Relaxed surfaces of Cs2Se9Sc6 (P-31m)

Miller indices refer to the conventional cell with roughly a = 6.8 Å, c = 11.7 Å. A slab's termination, or an adsorbate's site, needn't be the most stable one. Unless it was free, the lattice is the bulk crystal's, which may come from another functional.

A (0001) slab (2 Cs, 6 Sc and 9 Se atoms), relaxed in r2SCAN:
17
Lattice="6.7594 0 0 -3.3797 5.8538 0 0 0 28.1035" pbc="T T F"
Cs 3.38 1.951 8.468
Se -1.103 1.952 10.95
Se 2.24 3.923 10.95
Se -1.138 5.833 10.95
Sc 4.505 0.004 12.378
Sc 1.131 1.951 12.378
Sc 4.504 3.899 12.378
Se 0 0 14.052
Se 3.38 1.951 14.052
Se 0 3.903 14.052
Sc -1.124 1.954 15.725
Sc 2.249 3.903 15.725
Sc -1.125 5.85 15.725
Se 4.517 0.021 17.153
Se 1.139 1.931 17.153
Se 4.482 3.902 17.153
Cs 0 3.903 19.635

A (0001) slab with Sc6Se9 beyond the crystal's formula (6 Cs, 24 Sc and 36 Se atoms), relaxed in r2SCAN:
66
Lattice="6.7594 0 0 0 11.7075 0 0 0 39.827" pbc="T T F"
Cs 0.015 7.805 8.39
Se 5.623 1.952 10.934
Se 2.248 3.912 10.937
Se 2.249 11.697 10.937
Se 5.632 5.85 10.964
Se 2.279 7.806 10.962
Se 5.631 9.76 10.964
Sc 4.492 0.023 12.308
Sc 1.117 1.95 12.277
Sc 4.49 3.881 12.308
Sc 1.142 5.836 12.349
Sc 1.14 9.775 12.349
Sc 4.519 7.804 12.379
Se 6.755 0.007 14.041
Se 3.369 1.951 14.04
Se 6.754 3.895 14.041
Se 3.387 5.847 14.049
Se 3.387 9.763 14.049
Se 0.014 7.805 14.05
Sc 5.638 1.954 15.718
Sc 2.253 3.906 15.716
Sc 5.637 5.859 15.716
Sc 2.25 7.809 15.717
Sc 5.632 9.747 15.717
Sc 2.259 11.701 15.716
Se 4.519 0.002 17.144
Se 1.122 1.941 17.143
Se 4.502 3.909 17.143
Se 1.139 5.852 17.148
Se 4.502 7.794 17.15
Se 1.122 9.77 17.149
Cs 3.375 1.95 19.911
Cs 6.754 3.901 19.91
Cs 0.005 7.806 19.917
Cs 3.385 9.758 19.916
Se 5.638 1.938 22.678
Se 2.258 3.914 22.677
Se 5.62 5.856 22.679
Se 2.258 7.798 22.684
Se 5.637 9.766 22.684
Se 2.24 11.706 22.683
Sc 4.5 0.006 24.111
Sc 1.128 1.96 24.11
Sc 4.509 3.899 24.11
Sc 1.122 5.849 24.11
Sc 4.506 7.802 24.111
Sc 1.122 9.753 24.109
Se 3.372 1.944 25.778
Se 6.745 3.902 25.777
Se 3.373 5.861 25.778
Se 0.005 7.812 25.786
Se 3.39 9.756 25.787
Se 0.005 11.7 25.786
Sc 2.241 3.903 27.448
Sc 5.619 1.932 27.478
Sc 5.618 5.872 27.478
Sc 2.269 7.827 27.519
Sc 2.267 11.685 27.519
Sc 5.643 9.758 27.55
Se 4.51 0.01 28.89
Se 1.128 1.948 28.863
Se 4.48 3.902 28.865
Se 1.127 5.858 28.863
Se 4.512 7.795 28.89
Se 1.136 9.755 28.893
Cs 6.744 3.902 31.437
